Relaxed structures: Fm-3m BaF2(111) on P-3m1 Mg3Sb2(0001)

7 cells of BaF2(111) on 7 of Mg3Sb2(0001), with [3-2-1] along [5-4-10]; the film is strained by +4.8% and +4.8% in the plane and −3.7% along its normal. The learned potential PET-MAD placed the film on the substrate, for up to three pairs of terminations. DFT then relaxed up to 6 Å on each side of the interface, with the rest of the substrate held and the rest of the film rigid, and the same atoms of each slab alone.

The interface (42 Ba, 84 F, 84 Mg and 56 Sb atoms), relaxed in r2SCAN+rVV10:
266
Lattice="-2.2795 11.8448 0 -9.1181 -7.8965 0 0 0 60.48" pbc="T T F"
Mg -9.12 -2.626 6.585
Mg -4.561 -2.626 6.585
Mg -6.841 1.322 6.585
Mg -2.282 1.322 6.585
Mg -9.12 5.27 6.585
Mg -4.561 5.27 6.585
Mg -2.282 9.219 6.585
Sb -9.12 -5.259 7.297
Sb -6.84 -1.31 7.297
Sb -2.281 -1.31 7.297
Sb -9.12 2.638 7.297
Sb -4.561 2.638 7.297
Sb -6.84 6.586 7.297
Sb -2.281 6.586 7.297
Mg -6.831 -3.945 9.034
Mg -9.11 0.003 9.034
Mg -4.551 0.003 9.034
Mg -11.39 3.952 9.034
Mg -6.831 3.952 9.034
Mg -2.272 3.952 9.034
Mg -4.551 7.9 9.034
Sb -9.117 -2.633 10.622
Sb -4.558 -2.633 10.622
Sb -6.838 1.315 10.622
Sb -2.279 1.315 10.622
Sb -9.117 5.263 10.622
Sb -4.558 5.263 10.622
Sb -2.279 9.211 10.622
Mg -9.118 -5.264 11.628
Mg -6.839 -1.316 11.628
Mg -2.28 -1.316 11.628
Mg -9.118 2.632 11.628
Mg -4.559 2.632 11.628
Mg -6.839 6.58 11.628
Mg -2.28 6.58 11.628
Mg -9.118 -2.632 13.545
Mg -4.559 -2.632 13.545
Mg -6.839 1.316 13.545
Mg -2.28 1.316 13.545
Mg -9.118 5.264 13.545
Mg -4.559 5.264 13.545
Mg -2.28 9.213 13.545
Sb -9.118 -5.264 14.551
Sb -6.839 -1.316 14.551
Sb -2.28 -1.316 14.551
Sb -9.118 2.632 14.551
Sb -4.559 2.632 14.551
Sb -6.839 6.58 14.551
Sb -2.28 6.58 14.551
Mg -6.839 -3.948 16.188
Mg -9.118 0 16.188
Mg -4.559 0 16.188
Mg 0 0 16.188
Mg -6.839 3.948 16.188
Mg -2.28 3.948 16.188
Mg -4.559 7.897 16.188
Sb -9.118 -2.632 17.826
Sb -4.559 -2.632 17.826
Sb -6.839 1.316 17.826
Sb -2.28 1.316 17.826
Sb -9.118 5.264 17.826
Sb -4.559 5.264 17.826
Sb -2.28 9.213 17.826
Mg -9.118 -5.264 18.831
Mg -6.839 -1.316 18.831
Mg -2.28 -1.316 18.831
Mg -9.118 2.632 18.831
Mg -4.559 2.632 18.831
Mg -6.839 6.58 18.831
Mg -2.28 6.58 18.831
Mg -9.118 -2.632 20.749
Mg -4.559 -2.632 20.749
Mg -6.839 1.316 20.749
Mg -2.28 1.316 20.749
Mg -9.118 5.264 20.749
Mg -4.559 5.264 20.749
Mg -2.28 9.213 20.749
Sb -9.118 -5.264 21.754
Sb -6.839 -1.316 21.754
Sb -2.28 -1.316 21.754
Sb -9.118 2.632 21.754
Sb -4.559 2.632 21.754
Sb -6.839 6.58 21.754
Sb -2.28 6.58 21.754
Mg -6.839 -3.948 23.391
Mg -9.118 0 23.391
Mg -4.559 0 23.391
Mg 0 0 23.391
Mg -6.839 3.948 23.391
Mg -2.28 3.948 23.391
Mg -4.559 7.897 23.391
Sb -9.118 -2.632 25.029
Sb -4.559 -2.632 25.029
Sb -6.839 1.316 25.029
Sb -2.28 1.316 25.029
Sb -9.118 5.264 25.029
Sb -4.559 5.264 25.029
Sb -2.28 9.213 25.029
Mg -9.118 -5.264 26.034
Mg -6.839 -1.316 26.034
Mg -2.28 -1.316 26.034
Mg -9.118 2.632 26.034
Mg -4.559 2.632 26.034
Mg -6.839 6.58 26.034
Mg -2.28 6.58 26.034
Mg -9.118 -2.632 27.952
Mg -4.559 -2.632 27.952
Mg -6.839 1.316 27.952
Mg -2.28 1.316 27.952
Mg -9.118 5.264 27.952
Mg -4.559 5.264 27.952
Mg -2.28 9.213 27.952
Sb -9.095 -5.232 28.913
Sb -6.838 -1.328 28.898
Sb -4.553 2.614 28.947
Sb -6.816 6.614 28.906
Sb -2.292 -1.346 28.977
Sb -9.162 2.681 29.031
Sb -2.261 6.582 29.009
Mg -6.679 4.127 30.347
Mg -0.332 0.232 30.361
Mg -6.638 -3.907 30.567
Mg -9.008 -0.649 30.827
Mg -4.432 0.08 30.837
Mg -2.224 3.609 30.757
Mg -4.291 7.725 30.825
Mg -9.216 2.374 31.96
Sb -4.583 -2.592 32.191
Sb -8.903 -3.192 32.322
Sb -6.844 0.891 32.282
Sb -4.482 4.904 32.302
Sb -2.086 1.253 32.461
Sb -8.479 5.083 32.498
Mg -2.204 -1.454 33.047
Sb -2.197 8.652 32.956
Mg -8.668 -5.84 33.245
Mg -2.089 5.766 33.33
Mg -6.239 6.84 33.26
Mg -6.936 -1.601 33.363
Mg -6.501 3.33 33.429
F -2.538 -1.047 34.895
F -8.267 -5.974 35.162
F -2.229 5.031 35.157
F -6.001 7.272 35.152
F -7.174 -1.54 35.292
F -6.537 3.104 35.348
Ba -3.906 2.777 35.91
Ba -8.369 0.935 35.978
Ba -8.893 -3.559 36.089
Ba -4.627 -1.984 36.068
Ba -2.633 11.497 36.085
Ba -7.636 5.447 36.163
Ba -3.35 7.261 36.21
F -5.302 0.568 36.741
F -6.308 -4.015 36.849
F -10.825 1.319 36.848
F -1.489 2.257 36.824
F -9.136 3.484 36.809
F -9.73 -1.225 36.853
F -4.925 5.077 36.869
F -4.567 9.366 37.05
F -8.117 0.938 38.583
F -3.968 2.664 38.568
F -8.874 -3.593 38.692
F -4.697 -1.892 38.698
F -0.421 -0.149 38.667
F -7.581 5.437 38.733
F -3.323 7.084 38.789
Ba -5.57 0.571 39.407
Ba -6.271 -3.945 39.507
Ba -9.831 -1.094 39.456
Ba -1.392 2.259 39.466
Ba -9.216 3.328 39.453
Ba -4.954 5.05 39.491
Ba -4.284 9.573 39.524
F -7.888 -6.026 40.273
F -7.237 -1.513 40.273
F -3.003 0.179 40.273
F -10.819 1.307 40.273
F -6.585 2.999 40.273
F -2.352 4.691 40.273
F -5.934 7.511 40.273
F -6.259 -3.956 42.101
F -9.841 -1.135 42.101
F -5.608 0.557 42.101
F -1.374 2.249 42.101
F -9.19 3.377 42.101
F -4.956 5.069 42.101
F -4.305 9.581 42.101
Ba -7.887 -6.024 42.897
Ba -7.236 -1.512 42.897
Ba -3.002 0.18 42.897
Ba -10.818 1.309 42.897
Ba -6.584 3.001 42.897
Ba -2.351 4.693 42.897
Ba -5.933 7.513 42.897
F -8.865 -3.582 43.694
F -4.631 -1.889 43.694
F -0.398 -0.197 43.694
F -8.214 0.931 43.694
F -3.98 2.623 43.694
F -7.562 5.443 43.694
F -3.329 7.135 43.694
F -7.887 -6.024 45.522
F -7.236 -1.511 45.522
F -3.002 0.181 45.522
F -10.818 1.309 45.522
F -6.585 3.001 45.522
F -2.351 4.693 45.522
F -5.933 7.513 45.522
Ba -8.864 -3.58 46.318
Ba -4.63 -1.888 46.318
Ba -0.397 -0.196 46.318
Ba -8.212 0.933 46.318
Ba -3.979 2.625 46.318
Ba -7.561 5.445 46.318
Ba -3.328 7.137 46.318
F -6.26 -3.958 47.115
F -9.842 -1.137 47.115
F -5.608 0.555 47.115
F -1.375 2.247 47.115
F -9.191 3.375 47.115
F -4.957 5.067 47.115
F -4.306 9.579 47.115
F -8.864 -3.58 48.943
F -4.631 -1.887 48.943
F -0.397 -0.195 48.943
F -8.213 0.933 48.943
F -3.979 2.625 48.943
F -7.562 5.445 48.943
F -3.328 7.137 48.943
Ba -6.267 -3.957 49.75
Ba -9.85 -1.137 49.75
Ba -5.616 0.555 49.75
Ba -1.383 2.247 49.75
Ba -9.198 3.376 49.75
Ba -4.965 5.068 49.75
Ba -4.314 9.58 49.75
F -7.888 -6.024 50.563
F -7.237 -1.512 50.563
F -3.003 0.18 50.563
F -10.819 1.308 50.563
F -6.585 3.001 50.563
F -2.352 4.693 50.563
F -5.934 7.513 50.563
F -6.26 -3.961 52.35
F -9.842 -1.141 52.35
F -5.609 0.551 52.35
F -1.375 2.243 52.35
F -9.191 3.371 52.35
F -4.957 5.063 52.35
F -4.306 9.576 52.35
Ba -7.893 -6.033 53.149
Ba -7.241 -1.52 53.149
Ba -3.008 0.172 53.149
Ba -10.823 1.3 53.149
Ba -6.59 2.992 53.149
Ba -2.357 4.684 53.149
Ba -5.939 7.504 53.149
F -8.864 -3.586 53.828
F -4.631 -1.894 53.828
F -0.398 -0.202 53.828
F -8.213 0.926 53.828
F -3.98 2.618 53.828
F -7.562 5.438 53.828
F -3.328 7.13 53.828

The strained slab of Fm-3m BaF2(111) alone (42 Ba and 84 F atoms), relaxed in r2SCAN+rVV10:
126
Lattice="-2.2795 11.8448 0 -9.1181 -7.8965 0 0 0 32" pbc="T T F"
F -7.865 -6.024 6.782
F -7.214 -1.511 6.782
F -2.98 0.181 6.782
F -10.796 1.309 6.782
F -6.562 3.001 6.782
F -2.329 4.693 6.782
F -5.911 7.513 6.782
Ba -8.843 -3.581 7.459
Ba -4.609 -1.889 7.459
Ba -0.376 -0.196 7.459
Ba -8.192 0.932 7.459
Ba -3.958 2.624 7.459
Ba -7.54 5.444 7.459
Ba -3.307 7.136 7.459
F -6.237 -3.957 8.259
F -9.819 -1.137 8.259
F -5.586 0.555 8.259
F -1.353 2.247 8.259
F -9.168 3.375 8.259
F -4.935 5.067 8.259
F -4.284 9.58 8.259
F -8.842 -3.58 10.046
F -4.608 -1.888 10.046
F -0.375 -0.195 10.046
F -8.19 0.933 10.046
F -3.957 2.625 10.046
F -7.539 5.445 10.046
F -3.306 7.137 10.046
Ba -6.238 -3.957 10.858
Ba -9.82 -1.137 10.858
Ba -5.587 0.555 10.858
Ba -1.353 2.247 10.858
Ba -9.169 3.375 10.858
Ba -4.935 5.067 10.858
Ba -4.284 9.58 10.858
F -7.865 -6.025 11.664
F -7.213 -1.513 11.664
F -2.98 0.179 11.664
F -10.796 1.307 11.664
F -6.562 2.999 11.664
F -2.329 4.691 11.664
F -5.911 7.512 11.664
F -6.236 -3.955 13.492
F -9.818 -1.135 13.492
F -5.585 0.557 13.492
F -1.351 2.249 13.492
F -9.167 3.377 13.492
F -4.933 5.069 13.492
F -4.282 9.582 13.492
Ba -7.864 -6.023 14.288
Ba -7.212 -1.511 14.288
Ba -2.979 0.181 14.288
Ba -10.794 1.309 14.288
Ba -6.561 3.001 14.288
Ba -2.328 4.693 14.288
Ba -5.91 7.513 14.288
F -8.842 -3.581 15.085
F -4.608 -1.889 15.085
F -0.375 -0.197 15.085
F -8.19 0.931 15.085
F -3.957 2.623 15.085
F -7.539 5.444 15.085
F -3.306 7.136 15.085
F -7.864 -6.023 16.913
F -7.213 -1.511 16.913
F -2.979 0.181 16.913
F -10.795 1.309 16.913
F -6.561 3.001 16.913
F -2.328 4.694 16.913
F -5.91 7.514 16.913
Ba -8.841 -3.579 17.709
Ba -4.607 -1.887 17.709
Ba -0.374 -0.195 17.709
Ba -8.189 0.933 17.709
Ba -3.956 2.625 17.709
Ba -7.538 5.445 17.709
Ba -3.304 7.138 17.709
F -6.237 -3.957 18.506
F -9.819 -1.137 18.506
F -5.585 0.555 18.506
F -1.352 2.247 18.506
F -9.167 3.375 18.506
F -4.934 5.068 18.506
F -4.283 9.58 18.506
F -8.841 -3.579 20.334
F -4.608 -1.887 20.334
F -0.374 -0.195 20.334
F -8.19 0.933 20.334
F -3.956 2.625 20.334
F -7.538 5.446 20.334
F -3.305 7.138 20.334
Ba -6.244 -3.957 21.141
Ba -9.826 -1.136 21.141
Ba -5.593 0.556 21.141
Ba -1.359 2.248 21.141
Ba -9.175 3.376 21.141
Ba -4.942 5.068 21.141
Ba -4.29 9.58 21.141
F -7.865 -6.024 21.954
F -7.214 -1.511 21.954
F -2.98 0.181 21.954
F -10.796 1.309 21.954
F -6.562 3.001 21.954
F -2.329 4.693 21.954
F -5.911 7.513 21.954
F -6.237 -3.961 23.741
F -9.819 -1.141 23.741
F -5.585 0.552 23.741
F -1.352 2.244 23.741
F -9.167 3.372 23.741
F -4.934 5.064 23.741
F -4.283 9.576 23.741
Ba -7.869 -6.032 24.54
Ba -7.218 -1.52 24.54
Ba -2.985 0.172 24.54
Ba -10.8 1.3 24.54
Ba -6.567 2.993 24.54
Ba -2.333 4.685 24.54
Ba -5.915 7.505 24.54
F -8.841 -3.586 25.218
F -4.608 -1.894 25.218
F -0.374 -0.202 25.218
F -8.19 0.926 25.218
F -3.957 2.619 25.218
F -7.539 5.439 25.218
F -3.305 7.131 25.218
